Relaxed surfaces of Sc7B12Hg2 (P-3m1)

Miller indices refer to the conventional cell with roughly a = 3.2 Å, c = 28.4 Å. A slab's termination, or an adsorbate's site, needn't be the most stable one. Unless it was free, the lattice is the bulk crystal's, which may come from another functional.

A (0001) slab (12 B, 2 Hg and 7 Sc atoms), relaxed in r2SCAN:
21
Lattice="3.1616 0 0 -1.5808 2.738 0 0 0 40.7148" pbc="T T F"
Hg 1.581 0.913 7.398
Sc 0 0 9.863
B 1.581 0.913 11.544
B 0 1.825 11.548
Sc 0 0 13.323
B 1.581 0.913 15.082
B 0 1.825 15.082
Sc 0 0 16.836
B 1.581 0.913 18.6
B 0 1.825 18.6
Sc 0 0 20.357
B 1.581 0.913 22.115
B 0 1.825 22.115
Sc 0 0 23.879
B 1.581 0.913 25.633
B 0 1.825 25.633
Sc 0 0 27.392
B 1.581 0.913 29.167
B 0 1.825 29.171
Sc 0 0 30.852
Hg 0 1.825 33.317

A (10-14) slab (60 B, 10 Hg and 35 Sc atoms), relaxed in r2SCAN:
105
Lattice="3.1616 0 0 0 30.4126 0 0 0 27.776" pbc="T T F"
Sc 0 9.305 7.174
Sc 1.581 2.322 7.742
B 1.581 7.858 7.98
B 1.581 22.987 7.953
B 0 0.591 8.118
Hg 1.581 14.65 8.069
Hg 1.581 11.58 8.439
B 0 22.836 8.354
Sc 1.581 20.685 8.591
B 0 7.518 8.724
B 1.581 0.157 8.778
Sc 1.581 5.554 8.917
Sc 0 28.576 8.852
B 0 18.981 9.083
B 0 3.648 9.261
B 1.581 26.769 9.268
B 1.581 18.569 9.733
Sc 0 16.684 9.788
Sc 1.581 24.357 9.937
B 0 26.33 9.869
B 1.581 3.347 10.062
Sc 1.581 8.828 10.101
B 0 22.202 10.12
Sc 0 1.396 10.324
B 0 6.912 10.405
B 1.581 29.819 10.44
Hg 0 13.674 10.665
B 1.581 21.883 10.937
Sc 0 19.892 11.228
B 1.581 6.623 11.271
B 0 29.49 11.268
B 1.581 17.794 11.377
Sc 0 4.657 11.526
Hg 0 10.846 11.527
B 0 25.513 11.528
Sc 1.581 27.557 11.47
B 1.581 2.698 11.773
B 0 17.471 12.209
B 1.581 25.168 12.337
Sc 1.581 15.587 12.441
Sc 0 23.182 12.45
B 0 2.364 12.61
Sc 0 7.906 12.672
B 1.581 21.197 12.652
Sc 1.581 0.374 12.776
B 1.581 5.998 13.006
B 0 28.807 12.951
Hg 1.581 12.72 13.452
B 0 20.86 13.496
Sc 1.581 18.847 13.679
B 1.581 28.472 13.784
B 0 5.704 13.859
B 0 16.821 13.917
Sc 0 26.469 13.888
B 1.581 24.465 13.992
Sc 1.581 3.678 14.097
B 0 1.664 14.28
Hg 1.581 9.804 14.324
B 1.581 16.527 14.77
B 0 24.13 14.825
Sc 1.581 22.151 15
B 1.581 1.327 15.124
Sc 0 14.618 15.104
B 0 20.161 15.166
Sc 1.581 6.938 15.335
Sc 0 29.755 15.325
B 1.581 27.77 15.438
B 0 5.054 15.566
B 1.581 19.826 16.003
Hg 0 11.679 16.249
B 0 27.424 16.248
Sc 0 17.868 16.25
Sc 1.581 25.38 16.306
B 1.581 4.73 16.399
Sc 0 2.633 16.548
B 1.581 15.902 16.505
B 0 23.447 16.508
B 1.581 0.641 16.839
Hg 0 8.851 17.111
B 1.581 23.118 17.336
B 0 15.613 17.371
Sc 0 21.128 17.452
B 0 0.322 17.656
Sc 1.581 13.696 17.675
B 1.581 19.178 17.714
Sc 1.581 28.58 17.839
B 0 26.607 17.907
B 1.581 3.955 18.043
Sc 0 5.84 17.988
B 0 18.877 18.515
B 1.581 26.168 18.508
B 0 3.544 18.692
Sc 1.581 16.971 18.859
Sc 0 24.361 18.924
B 1.581 22.368 18.998
B 0 15.007 19.052
Sc 1.581 1.84 19.185
Hg 1.581 10.944 19.337
B 0 30.101 19.422
Hg 1.581 7.875 19.707
B 0 21.934 19.658
B 1.581 14.667 19.795
B 1.581 29.95 19.823
Sc 1.581 20.203 20.034
Sc 0 13.22 20.602

A (01-15) slab (60 B, 10 Hg and 35 Sc atoms), relaxed in r2SCAN with the first 39 atoms held:
105
Lattice="3.1616 0 0 -1.5808 31.5023 0 0 0 27.7114" pbc="T T F"
Hg 0 15.591 11.534
B 0 11.119 11.666
Sc 1.581 13.021 11.761
B 0 23.166 11.933
Sc 1.581 25.172 11.978
B 0 27.142 12.041
B 1.581 3.568 12.269
Sc 0 5.551 12.326
B 1.581 7.534 12.382
B 1.581 27.538 12.864
Sc 0 29.521 12.92
B 0 0.001 12.976
B 0 7.93 13.205
Sc 1.581 9.9 13.267
B 0 11.905 13.313
Sc 1.581 22.051 13.484
B 0 23.953 13.58
Hg 0 19.481 13.711
B 1.581 0.398 13.798
Sc 0 2.38 13.856
B 1.581 4.361 13.913
Hg 1.581 16.781 14
B 1.581 12.309 14.132
Sc 0 14.211 14.227
B 1.581 24.356 14.399
Sc 0 26.361 14.444
B 1.581 28.332 14.507
B 0 4.758 14.735
Sc 1.581 6.74 14.792
B 0 8.724 14.848
B 0 28.727 15.329
B 1.581 1.191 15.442
Sc 1.581 30.711 15.386
B 1.581 9.119 15.67
Sc 0 11.09 15.733
B 1.581 13.095 15.779
Sc 0 23.24 15.95
B 1.581 25.143 16.046
Hg 1.581 20.671 16.177
B 1.581 5.449 7.77
Sc 0 27.215 8.038
B 0 5.63 8.169
Hg 0 17.17 8.163
Sc 1.581 7.773 8.257
Sc 1.581 19.907 8.273
B 1.581 28.998 8.286
B 0 9.501 8.634
B 0 21.509 8.844
Hg 1.581 14.448 8.912
B 0 29.474 8.913
Sc 1.581 31.493 8.894
B 1.581 1.822 9.237
B 1.581 9.938 9.262
Sc 0 11.811 9.256
B 1.581 21.959 9.512
Sc 0 23.966 9.491
B 1.581 25.963 9.63
B 0 2.287 9.833
Sc 1.581 4.248 9.838
B 0 6.367 9.906
B 0 26.335 10.402
Sc 1.581 28.324 10.528
B 0 30.334 10.535
B 1.581 6.734 10.704
Sc 0 8.715 10.849
B 1.581 10.757 10.869
Hg 1.581 18.187 10.911
Sc 0 20.803 11.048
B 1.581 22.768 11.12
B 1.581 30.711 11.342
Sc 1.581 1.155 11.463
B 0 3.185 11.47
B 0 1.574 16.241
Sc 1.581 3.605 16.248
B 0 5.55 16.37
B 0 13.494 16.591
Sc 1.581 15.459 16.663
Hg 0 18.075 16.8
B 0 25.505 16.843
Sc 1.581 27.547 16.862
B 0 29.528 17.007
B 1.581 5.928 17.177
Sc 0 7.938 17.183
B 1.581 9.926 17.309
B 1.581 29.894 17.805
Sc 1.581 0.512 17.874
B 0 2.473 17.878
B 0 10.299 18.081
Sc 1.581 12.295 18.22
B 0 14.302 18.199
B 0 26.324 18.449
B 1.581 2.938 18.474
Sc 1.581 24.45 18.456
Sc 0 4.769 18.818
B 1.581 6.788 18.798
Hg 0 21.814 18.799
B 1.581 14.753 18.867
B 1.581 26.76 19.077
B 0 7.263 19.425
Sc 0 16.355 19.438
Hg 1.581 19.092 19.549
Sc 0 28.489 19.455
B 1.581 30.632 19.542
Sc 1.581 9.047 19.674
B 0 30.813 19.942

A (01-14) slab (60 B, 10 Hg and 35 Sc atoms), relaxed in r2SCAN with the first 37 atoms held:
105
Lattice="3.1616 0 0 0 30.4126 0 0 0 27.776" pbc="T T F"
B 0 0.984 11.551
B 1.581 8.552 11.565
B 1.581 1.313 12.403
B 0 8.888 12.414
B 0 24.17 12.385
Sc 0 3.284 12.62
Hg 0 13.356 12.646
Hg 1.581 16.071 12.576
Sc 0 18.65 12.559
Sc 1.581 26.142 12.602
Sc 1.581 10.776 12.663
B 1.581 5.257 12.837
B 1.581 20.539 12.808
B 0 28.114 12.819
B 0 5.584 13.689
B 0 20.874 13.657
B 1.581 28.442 13.67
Sc 0 0 13.888
Sc 1.581 7.544 13.911
Sc 1.581 22.869 13.865
B 1.581 1.97 14.106
B 0 9.538 14.119
B 0 24.828 14.087
B 1.581 25.156 14.939
B 0 2.299 14.957
B 1.581 9.874 14.968
Hg 0 17.057 15.13
Sc 1.581 19.636 15.113
Sc 1.581 4.27 15.174
Sc 0 11.762 15.217
Hg 1.581 14.342 15.2
Sc 0 27.128 15.156
B 0 6.243 15.391
B 0 21.525 15.362
B 1.581 29.1 15.373
B 1.581 21.86 16.211
B 0 29.428 16.224
Hg 1.581 14.41 7.18
Sc 0 17.027 7.154
Sc 0 1.435 7.565
B 1.581 18.511 7.909
B 1.581 3.165 7.961
B 0 26.392 8.043
B 1.581 26.547 8.463
B 0 3.59 8.633
B 0 18.885 8.623
Sc 1.581 20.9 8.73
Sc 1.581 5.588 8.75
Sc 0 28.628 8.769
B 1.581 0.089 9.068
B 0 7.376 9.228
B 0 22.679 9.226
Hg 1.581 12.237 9.786
B 0 0.376 9.872
B 1.581 7.8 9.871
Hg 0 14.974 9.854
B 1.581 23.09 9.865
Sc 0 9.664 10.021
Sc 1.581 17.596 10.041
Sc 0 25.049 10.018
Sc 1.581 2.327 10.153
B 1.581 27.165 10.247
B 0 4.304 10.312
B 0 19.533 10.283
B 1.581 4.616 11.148
B 1.581 19.876 11.117
B 0 27.465 11.085
Sc 1.581 29.43 11.332
Sc 0 6.539 11.413
Sc 0 21.83 11.378
B 1.581 23.854 11.554
B 1.581 6.559 16.222
Sc 1.581 0.983 16.444
Sc 0 8.583 16.398
Sc 0 23.874 16.363
B 1.581 25.797 16.628
B 0 2.947 16.691
B 1.581 10.537 16.659
B 1.581 3.248 17.529
B 0 10.88 17.493
B 0 26.109 17.464
Sc 1.581 28.085 17.623
Sc 1.581 12.817 17.735
Sc 0 5.363 17.758
Sc 0 20.749 17.755
B 1.581 7.322 17.911
Hg 0 15.438 17.922
B 1.581 22.612 17.905
B 0 30.036 17.904
Hg 1.581 18.176 17.99
B 0 23.037 18.548
B 0 7.734 18.55
B 1.581 30.324 18.708
Sc 0 1.785 19.007
Sc 1.581 9.513 19.046
Sc 1.581 24.824 19.025
B 0 26.823 19.143
B 0 11.527 19.153
B 1.581 3.866 19.313
B 0 4.021 19.733
B 1.581 27.247 19.815
B 1.581 11.901 19.867
Sc 0 28.978 20.211
Sc 0 13.385 20.622
Hg 1.581 16.002 20.596

A (01-13) slab (48 B, 8 Hg and 28 Sc atoms), relaxed in r2SCAN with the first 46 atoms held:
84
Lattice="3.1616 0 0 -1.5808 29.5373 0 0 0 29.2349" pbc="T T F"
B 1.581 10.244 11.728
B 1.581 2.959 11.936
B 1.581 28.862 12.038
B 1.581 21.577 12.247
Sc 0 4.905 12.323
B 0 10.505 12.602
Sc 0 23.547 12.627
B 1.581 6.851 12.71
B 0 29.116 12.915
Sc 1.581 12.365 13.014
B 1.581 25.479 13.018
Hg 0 14.936 13.22
Sc 0 1.523 13.302
Hg 1.581 17.647 13.385
B 0 7.103 13.587
Sc 0 20.218 13.591
B 1.581 3.467 13.69
B 0 25.732 13.895
Sc 1.581 9.036 13.978
B 1.581 22.078 14.003
Sc 1.581 27.678 14.281
B 0 11.006 14.358
B 0 3.721 14.566
B 1.581 0.086 14.668
B 0 22.339 14.877
Sc 1.581 5.666 14.953
B 1.581 11.266 15.232
B 0 7.613 15.34
Sc 1.581 24.308 15.257
B 0 0.34 15.545
Sc 0 13.126 15.644
B 0 26.241 15.648
Hg 1.581 15.698 15.85
Sc 1.581 2.284 15.932
Hg 0 18.408 16.015
B 1.581 7.865 16.217
Sc 1.581 20.98 16.221
B 0 4.228 16.32
B 1.581 26.493 16.525
Sc 0 9.798 16.608
B 0 22.839 16.633
Sc 0 28.44 16.911
B 1.581 11.767 16.988
B 1.581 4.482 17.196
B 0 0.848 17.298
B 1.581 23.1 17.507
B 1.581 5.569 7.809
B 0 5.695 8.241
Sc 1.581 7.776 8.68
B 1.581 1.996 8.82
B 0 2.118 9.267
B 0 9.423 9.332
Sc 1.581 4.172 9.711
B 1.581 9.744 10.015
B 0 6.143 10.082
Sc 0 11.585 10.339
Hg 0 17.066 10.419
Hg 1.581 14.23 10.476
Sc 1.581 0.663 10.748
Sc 1.581 19.724 10.744
B 1.581 6.371 10.935
B 0 2.685 11.079
Sc 0 8.271 11.389
B 0 21.24 11.527
Sc 0 26.932 11.746
Sc 0 6.412 17.489
B 0 12.104 17.707
Sc 0 25.073 17.846
B 1.581 1.122 18.155
B 1.581 26.973 18.299
Sc 0 3.144 18.487
Sc 1.581 13.621 18.49
Hg 0 16.278 18.816
Hg 1.581 19.114 18.759
Sc 0 21.759 18.896
B 1.581 23.601 19.22
B 0 27.201 19.153
Sc 1.581 29.172 19.524
B 0 23.922 19.902
B 1.581 1.689 19.968
B 0 1.811 20.414
Sc 1.581 25.569 20.555
B 0 27.649 20.993
B 1.581 27.776 21.426

A (10-15) slab (60 B, 10 Hg and 35 Sc atoms), relaxed in r2SCAN with the first 62 atoms held:
105
Lattice="3.1616 0 0 1.5808 31.5023 0 0 0 30.346" pbc="T T F"
Hg 3.162 10.038 11.694
Sc 3.162 31.104 11.725
B 1.581 29.121 11.782
B 1.581 21.192 12.009
B 1.581 17.211 12.115
Sc 3.162 19.222 12.072
Sc 3.162 7.072 12.29
B 1.581 5.163 12.382
B 3.162 28.725 12.604
B 3.162 24.761 12.718
Sc 1.581 26.743 12.661
B 3.162 16.821 12.94
Sc 1.581 14.911 13.032
Sc 1.581 2.761 13.25
B 3.162 4.773 13.207
B 3.162 0.792 13.313
B 1.581 24.365 13.54
Hg 1.581 11.945 13.628
Sc 3.162 22.382 13.597
B 1.581 20.4 13.654
B 1.581 0.394 14.134
Hg 1.581 8.849 14.16
B 3.162 27.931 14.248
Sc 1.581 29.914 14.191
Sc 1.581 18.032 14.538
B 3.162 20.002 14.475
B 3.162 16.021 14.581
B 3.162 3.973 14.848
Sc 1.581 5.882 14.756
Sc 3.162 25.553 15.127
B 1.581 27.535 15.07
B 1.581 23.572 15.184
B 1.581 15.631 15.406
Sc 3.162 13.722 15.498
Sc 3.162 1.571 15.716
B 1.581 3.583 15.673
B 3.162 31.104 15.779
B 3.162 23.175 16.006
Hg 3.162 10.755 16.094
B 3.162 19.21 16.12
Sc 1.581 21.192 16.063
Hg 3.162 7.659 16.626
B 1.581 30.706 16.6
B 1.581 26.741 16.714
Sc 3.162 28.724 16.657
B 1.581 18.812 16.941
B 1.581 14.831 17.047
Sc 3.162 16.843 17.004
Sc 3.162 4.692 17.222
B 1.581 2.783 17.314
B 3.162 26.345 17.536
Sc 1.581 24.363 17.593
B 3.162 22.382 17.65
B 3.162 14.441 17.872
Sc 1.581 12.532 17.964
B 3.162 2.393 18.139
Sc 1.581 0.382 18.182
B 1.581 29.914 18.245
Sc 3.162 20.003 18.529
B 1.581 21.985 18.472
Hg 1.581 9.565 18.559
B 1.581 18.02 18.586
B 1.581 7.28 7.793
B 3.162 7.089 8.204
Sc 1.581 4.949 8.281
B 3.162 3.172 8.64
Sc 3.162 0.728 9.207
B 1.581 2.733 9.247
B 3.162 30.374 9.517
B 3.162 6.314 9.918
Sc 1.581 8.29 9.863
Sc 3.162 27.911 10.141
B 1.581 29.922 10.12
B 1.581 26.027 10.45
B 1.581 5.952 10.738
Sc 3.162 3.947 10.846
B 1.581 1.923 10.87
Hg 3.162 13.158 11.026
B 3.162 25.575 11.05
Sc 1.581 23.547 11.08
B 3.162 21.663 11.396
B 3.162 1.55 11.674
B 3.162 29.445 18.859
Hg 1.581 6.5 19.21
B 3.162 25.526 19.206
Sc 1.581 27.557 19.172
Sc 1.581 15.636 19.418
B 3.162 17.654 19.398
B 3.162 13.644 19.505
Sc 1.581 3.411 19.689
B 1.581 25.072 19.807
B 1.581 21.163 20.142
Sc 3.162 23.184 20.112
B 1.581 13.265 20.325
Sc 3.162 11.316 20.396
B 3.162 20.708 20.742
B 3.162 16.804 21.034
Sc 1.581 18.822 21.046
Hg 3.162 5.167 21.62
Hg 3.162 8.33 21.649
B 1.581 16.347 21.64
B 1.581 12.48 21.925
Sc 3.162 14.514 21.978
B 3.162 12.052 22.614
Sc 1.581 10.49 23.203

A (10-15) slab (60 B, 10 Hg and 35 Sc atoms), relaxed in r2SCAN with the first 63 atoms held:
105
Lattice="3.1616 0 0 1.5808 31.5023 0 0 0 30.4382" pbc="T T F"
B 3.162 1.584 11.76
Hg 3.162 10.038 11.786
Sc 3.162 31.104 11.817
B 1.581 29.121 11.874
B 1.581 21.192 12.101
B 1.581 17.211 12.207
Sc 3.162 19.222 12.164
Sc 3.162 7.072 12.382
B 1.581 5.163 12.474
B 3.162 28.725 12.696
B 3.162 24.761 12.81
Sc 1.581 26.743 12.753
B 3.162 16.821 13.032
Sc 1.581 14.911 13.124
Sc 1.581 2.761 13.342
B 3.162 4.773 13.299
B 3.162 0.792 13.405
B 1.581 24.365 13.632
Hg 1.581 11.945 13.72
B 1.581 20.4 13.746
Sc 3.162 22.382 13.689
B 1.581 0.394 14.226
Hg 1.581 8.849 14.252
B 3.162 27.931 14.34
Sc 1.581 29.914 14.283
Sc 1.581 18.032 14.63
B 3.162 20.002 14.567
B 3.162 16.021 14.673
Sc 1.581 5.882 14.848
B 3.162 3.973 14.94
Sc 3.162 25.553 15.219
B 1.581 27.535 15.162
B 1.581 23.572 15.276
B 1.581 15.631 15.498
Sc 3.162 13.722 15.59
Sc 3.162 1.571 15.808
B 1.581 3.583 15.765
B 3.162 31.104 15.871
B 3.162 23.175 16.098
Hg 3.162 10.755 16.186
B 3.162 19.21 16.212
Sc 1.581 21.192 16.155
Hg 3.162 7.659 16.718
Sc 3.162 28.724 16.749
B 1.581 30.706 16.692
B 1.581 26.741 16.806
B 1.581 18.812 17.033
B 1.581 14.831 17.139
Sc 3.162 16.843 17.096
Sc 3.162 4.692 17.314
B 1.581 2.783 17.406
B 3.162 26.345 17.628
B 3.162 22.382 17.742
Sc 1.581 24.363 17.685
B 3.162 14.441 17.964
Sc 1.581 12.532 18.056
B 3.162 2.393 18.231
Sc 1.581 0.382 18.274
B 1.581 29.914 18.337
Sc 3.162 20.003 18.621
B 1.581 21.985 18.564
Hg 1.581 9.565 18.652
B 1.581 18.02 18.678
Sc 3.162 9.084 7.134
B 1.581 7.541 7.74
Sc 1.581 5.082 8.369
B 3.162 7.113 8.428
B 3.162 3.251 8.707
Hg 1.581 11.125 8.855
Sc 3.162 0.778 9.3
B 1.581 2.795 9.313
B 3.162 30.397 9.605
B 3.162 6.328 10.024
Sc 1.581 8.261 9.965
Sc 3.162 27.921 10.235
B 1.581 29.942 10.205
B 1.581 26.034 10.541
B 1.581 5.949 10.844
B 1.581 1.946 10.948
Sc 3.162 3.963 10.929
Hg 3.162 13.156 10.974
B 3.162 25.58 11.142
Sc 1.581 23.549 11.172
B 3.162 21.665 11.488
B 3.162 29.442 18.95
B 3.162 25.526 19.297
Sc 1.581 27.557 19.266
Hg 1.581 6.448 19.465
Sc 1.581 15.641 19.509
B 3.162 17.658 19.49
B 3.162 13.655 19.594
B 1.581 25.072 19.898
B 1.581 21.164 20.234
Sc 3.162 23.185 20.204
B 1.581 13.276 20.414
Sc 3.162 11.342 20.473
B 3.162 20.71 20.834
B 3.162 16.809 21.125
Sc 1.581 18.826 21.138
Hg 3.162 8.478 21.584
B 1.581 16.353 21.731
B 1.581 12.491 22.01
Sc 3.162 14.522 22.069
B 3.162 12.063 22.698
Sc 1.581 10.52 23.304

A (01-12) slab (48 B, 8 Hg and 28 Sc atoms), relaxed in r2SCAN with the first 45 atoms held:
84
Lattice="3.1616 0 0 0 28.8958 0 0 0 29.2213" pbc="T T F"
B 1.581 2.593 11.702
Hg 0 16.568 11.793
B 0 24.402 12.14
B 1.581 9.866 12.157
Sc 1.581 19.11 12.232
Sc 0 4.495 12.265
B 1.581 28.033 12.369
B 1.581 6.398 12.827
B 0 20.925 12.811
Sc 0 1.038 12.932
B 1.581 24.573 13.037
B 0 10.046 13.052
B 1.581 2.938 13.494
Sc 1.581 11.861 13.631
Sc 0 26.477 13.599
B 0 6.569 13.723
B 1.581 21.105 13.706
Hg 0 14.403 14.07
B 1.581 28.379 14.161
Sc 1.581 8.458 14.288
Sc 0 23.032 14.264
B 0 3.112 14.391
Hg 1.581 17.087 14.482
B 0 10.385 14.846
B 1.581 24.921 14.829
Sc 0 19.629 14.921
Sc 1.581 5.014 14.953
B 0 28.552 15.057
B 0 6.917 15.515
B 1.581 21.444 15.5
Sc 1.581 1.557 15.62
B 1.581 10.565 15.74
B 0 25.092 15.725
B 0 3.457 16.183
Sc 0 12.38 16.32
Sc 1.581 26.996 16.287
B 1.581 7.088 16.412
B 0 21.624 16.395
B 0 0.002 16.85
Hg 1.581 14.922 16.759
Sc 0 8.977 16.976
Sc 1.581 23.551 16.952
B 1.581 3.63 17.079
Hg 0 17.606 17.17
B 0 25.44 17.517
B 1.581 5.557 7.83
B 0 5.643 8.272
B 1.581 1.897 8.52
Sc 1.581 7.676 8.893
B 0 1.979 8.974
Sc 1.581 3.992 9.595
B 0 9.251 9.693
B 0 5.925 10.144
Sc 1.581 0.401 10.321
B 1.581 9.51 10.407
B 0 2.387 10.826
Sc 0 11.313 10.884
B 1.581 6.076 11.015
Sc 1.581 25.966 11.009
Hg 1.581 13.884 11.257
B 0 27.822 11.536
Sc 0 7.928 11.641
Sc 1.581 22.534 11.673
Sc 0 5.526 17.546
B 1.581 10.894 17.497
Sc 1.581 20.093 17.578
B 1.581 0.21 17.723
Sc 0 2.187 18.242
B 0 21.878 18.172
B 0 11.137 18.263
B 1.581 25.584 18.4
Sc 0 27.516 18.933
B 1.581 22.013 19.058
Sc 1.581 12.511 19.24
B 1.581 0.614 19.582
Sc 0 23.922 19.64
Hg 0 15.071 19.741
Hg 1.581 17.774 19.925
B 0 0.692 20.042
Sc 0 20.345 20.184
B 1.581 25.919 20.255
B 0 26.005 20.717
B 1.581 22.243 20.914
B 0 22.305 21.37

A (01-13) slab (48 B, 8 Hg and 28 Sc atoms), relaxed in r2SCAN with the first 36 atoms held:
84
Lattice="3.1616 0 0 -1.5808 29.5373 0 0 0 26.0918" pbc="T T F"
B 1.581 8.221 11.031
B 0 4.567 11.138
Sc 1.581 21.263 11.056
B 1.581 26.832 11.344
Sc 0 10.081 11.443
B 0 23.195 11.446
Hg 1.581 12.652 11.648
Sc 0 28.776 11.731
Hg 0 15.362 11.814
B 1.581 4.819 12.016
Sc 1.581 17.934 12.019
B 0 1.183 12.118
B 1.581 23.448 12.323
Sc 0 6.752 12.406
B 0 19.794 12.431
Sc 0 25.394 12.71
B 1.581 8.721 12.786
B 1.581 1.437 12.995
B 1.581 27.339 13.097
B 1.581 20.055 13.306
Sc 0 3.382 13.382
B 0 8.982 13.661
Sc 0 22.024 13.686
B 1.581 5.328 13.768
B 0 27.593 13.974
Sc 1.581 10.842 14.073
B 1.581 23.957 14.076
Hg 0 13.413 14.278
Sc 0 0 14.361
Hg 1.581 16.124 14.444
B 0 5.581 14.646
Sc 0 18.695 14.649
B 1.581 1.944 14.748
Sc 1.581 7.513 15.036
B 0 24.209 14.953
B 1.581 20.555 15.061
Sc 0 23.946 7.513
B 1.581 7.501 7.88
B 1.581 25.651 8.049
B 0 7.611 8.334
Sc 0 20.567 8.517
B 0 26.021 8.744
Hg 1.581 14.759 8.822
B 1.581 3.933 8.871
Sc 1.581 9.568 8.867
Hg 0 12.119 8.902
B 1.581 22.43 8.884
Sc 1.581 28.012 9.036
B 0 4.051 9.327
Sc 0 17.262 9.33
B 1.581 0.235 9.653
B 0 22.689 9.706
Sc 1.581 6.089 9.769
B 1.581 19.06 9.837
B 0 8.02 10.16
Sc 1.581 24.62 10.153
B 0 0.583 10.341
B 0 26.604 10.486
Sc 1.581 2.5 10.74
B 0 19.319 10.678
B 0 9.457 15.414
Sc 1.581 26.276 15.352
B 0 2.172 15.606
B 0 28.193 15.751
Sc 1.581 4.156 15.938
B 0 20.756 15.932
B 1.581 9.716 16.255
Sc 1.581 22.687 16.322
B 0 6.087 16.386
B 1.581 28.541 16.439
Sc 0 11.514 16.761
B 0 24.724 16.765
Sc 1.581 0.764 17.055
B 1.581 6.346 17.208
Hg 0 16.657 17.19
Sc 1.581 19.208 17.225
B 1.581 24.843 17.221
B 0 2.755 17.348
Hg 1.581 14.017 17.27
Sc 0 8.209 17.575
B 0 21.165 17.757
B 1.581 3.125 18.043
B 1.581 21.275 18.212
Sc 0 4.83 18.579

A (01-11) slab (48 B, 8 Hg and 28 Sc atoms), relaxed in r2SCAN with the first 40 atoms held:
84
Lattice="3.1616 0 0 -1.5808 28.504 0 0 0 28.4033" pbc="T T F"
B 1.581 2.19 11.761
Sc 0 10.972 11.831
B 1.581 20.073 11.87
B 0 27.191 12.1
Sc 0 7.523 12.164
B 0 23.684 12.438
Sc 0 4.03 12.501
Hg 1.581 13.461 12.508
Sc 0 0.526 12.839
B 0 20.168 12.777
B 1.581 9.388 12.901
B 1.581 5.872 13.24
Hg 0 16.095 13.17
Sc 1.581 25.526 13.177
Sc 1.581 22.033 13.514
B 1.581 2.365 13.578
B 0 9.483 13.808
Sc 1.581 18.584 13.847
B 0 27.366 13.916
B 0 5.958 14.149
B 0 23.861 14.255
B 0 2.453 14.487
Sc 1.581 11.235 14.556
B 0 20.336 14.595
B 1.581 27.454 14.825
Sc 1.581 7.786 14.889
Sc 1.581 4.293 15.226
Hg 0 13.724 15.233
B 1.581 23.947 15.163
B 1.581 20.431 15.503
Sc 1.581 0.789 15.564
B 0 9.651 15.626
Hg 1.581 16.358 15.896
Sc 0 25.789 15.902
B 0 6.135 15.965
Sc 0 22.296 16.24
B 0 2.628 16.304
B 1.581 9.746 16.534
Sc 0 18.847 16.572
B 1.581 27.629 16.642
B 1.581 9.115 7.86
B 1.581 5.406 8.178
B 0 9.138 8.326
B 1.581 1.783 8.526
B 0 5.45 8.65
B 0 1.816 8.991
Sc 1.581 10.964 9.209
Sc 1.581 7.372 9.451
Hg 0 13.455 9.705
Sc 1.581 3.747 9.82
Hg 1.581 16.045 10.108
Sc 1.581 0.129 10.18
B 0 9.204 10.195
B 0 5.621 10.531
Sc 0 25.258 10.554
B 0 2.05 10.874
Sc 0 21.798 10.891
B 1.581 9.273 11.095
Sc 0 18.4 11.073
B 1.581 27.049 11.25
B 1.581 5.705 11.421
B 1.581 23.591 11.571
B 1.581 6.228 16.833
B 1.581 24.114 16.982
B 1.581 2.77 17.153
Sc 0 11.419 17.331
B 1.581 20.546 17.309
Sc 0 8.021 17.512
B 0 27.769 17.529
Sc 0 4.561 17.849
B 0 24.198 17.873
Sc 0 1.186 18.224
B 0 20.615 18.208
Hg 1.581 13.774 18.295
Sc 1.581 26.072 18.583
Hg 0 16.364 18.699
Sc 1.581 22.447 18.953
Sc 1.581 18.855 19.194
B 0 28.003 19.412
B 0 24.369 19.754
B 1.581 28.036 19.877
B 0 20.681 20.077
B 1.581 24.413 20.225
B 1.581 20.704 20.543

A (10-10) slab (48 B, 8 Hg and 28 Sc atoms), relaxed in r2SCAN with the first 49 atoms held:
84
Lattice="3.1616 0 0 0 28.3722 0 0 0 29.5026" pbc="T T F"
Sc 0 0 12.013
Sc 0 3.521 12.013
Sc 0 7.029 12.013
Sc 0 10.495 12.013
Sc 0 17.878 12.013
Sc 0 21.343 12.013
Sc 0 24.852 12.013
B 1.581 1.76 12.926
B 1.581 5.283 12.926
B 1.581 8.815 12.926
Hg 1.581 12.907 12.926
B 1.581 19.55 12.926
B 1.581 23.091 12.926
B 1.581 26.612 12.926
B 0 1.76 13.839
B 0 5.281 13.839
B 0 8.823 13.839
Hg 0 15.465 13.839
B 0 19.557 13.839
B 0 23.089 13.839
B 0 26.613 13.839
Sc 1.581 0 14.751
Sc 1.581 3.521 14.751
Sc 1.581 7.029 14.751
Sc 1.581 10.495 14.751
Sc 1.581 17.878 14.751
Sc 1.581 21.343 14.751
Sc 1.581 24.852 14.751
B 0 1.76 15.664
B 0 5.283 15.664
B 0 8.815 15.664
Hg 0 12.907 15.664
B 0 19.55 15.664
B 0 23.091 15.664
B 0 26.612 15.664
B 1.581 1.76 16.577
B 1.581 5.281 16.577
B 1.581 8.823 16.577
Hg 1.581 15.465 16.577
B 1.581 19.557 16.577
B 1.581 23.089 16.577
B 1.581 26.613 16.577
Sc 0 0 17.489
Sc 0 3.521 17.489
Sc 0 7.029 17.489
Sc 0 10.495 17.489
Sc 0 17.878 17.489
Sc 0 21.343 17.489
Sc 0 24.852 17.489
B 1.581 5.288 7.847
B 1.581 1.602 7.861
B 1.581 9.015 7.881
B 0 1.599 8.31
B 0 5.289 8.317
B 0 8.99 8.347
Sc 1.581 3.465 9.31
Sc 1.581 7.128 9.299
Sc 1.581 28.087 9.29
Sc 1.581 10.728 9.396
Hg 0 13.151 10.123
B 0 1.68 10.2
B 0 5.282 10.204
B 0 8.88 10.214
B 0 26.692 10.379
Hg 1.581 15.688 10.734
B 1.581 1.709 11.088
B 1.581 5.28 11.098
B 1.581 8.871 11.117
B 1.581 26.579 11.137
B 1.581 19.521 18.393
B 1.581 23.124 18.423
B 1.581 26.64 18.372
Hg 1.581 12.703 18.762
B 0 26.523 19.127
B 0 19.519 19.295
B 0 23.142 19.307
Hg 0 15.247 19.39
Sc 1.581 17.677 20.121
Sc 1.581 21.306 20.227
Sc 1.581 25.11 20.209
B 0 19.426 21.163
B 0 23.213 21.193
B 1.581 19.4 21.625
B 1.581 23.216 21.634
